Relaxed structures: Na2LiSbO4

In Na2LiSbO4, every Sb atom was replaced by As, Nb or Bi. Each began in the structure of Na2LiSbO4, and the atoms and the lattice relaxed within its symmetry.

Na2LiSbO4 (P-6m2), relaxed in PBE (VASP):
{"group": "P-6m2", "cell": {"a": 3.64, "c": 9.394}, "sites": [["Li", "1b", 0, 0, 0.5], ["Na", "2h", "1/3", "2/3", 0.3169], ["O", "1c", "1/3", "2/3", 0], ["O", "1f", "2/3", "1/3", 0.5], ["O", "2g", 0, 0, 0.2005], ["Sb", "1a", 0, 0, 0]]}

Na2LiAsO4 (P-6m2), held on the lattice of Na2LiSbO4, relaxed in PBE (VASP):
{"group": "P-6m2", "cell": {"a": 3.64, "c": 9.391}, "sites": [["As", "1a", 0, 0, 0], ["Li", "1b", 0, 0, 0.5], ["Na", "2h", "1/3", "2/3", 0.3039], ["O", "1c", "1/3", "2/3", 0], ["O", "1f", "2/3", "1/3", 0.5], ["O", "2g", 0, 0, 0.1816]]}
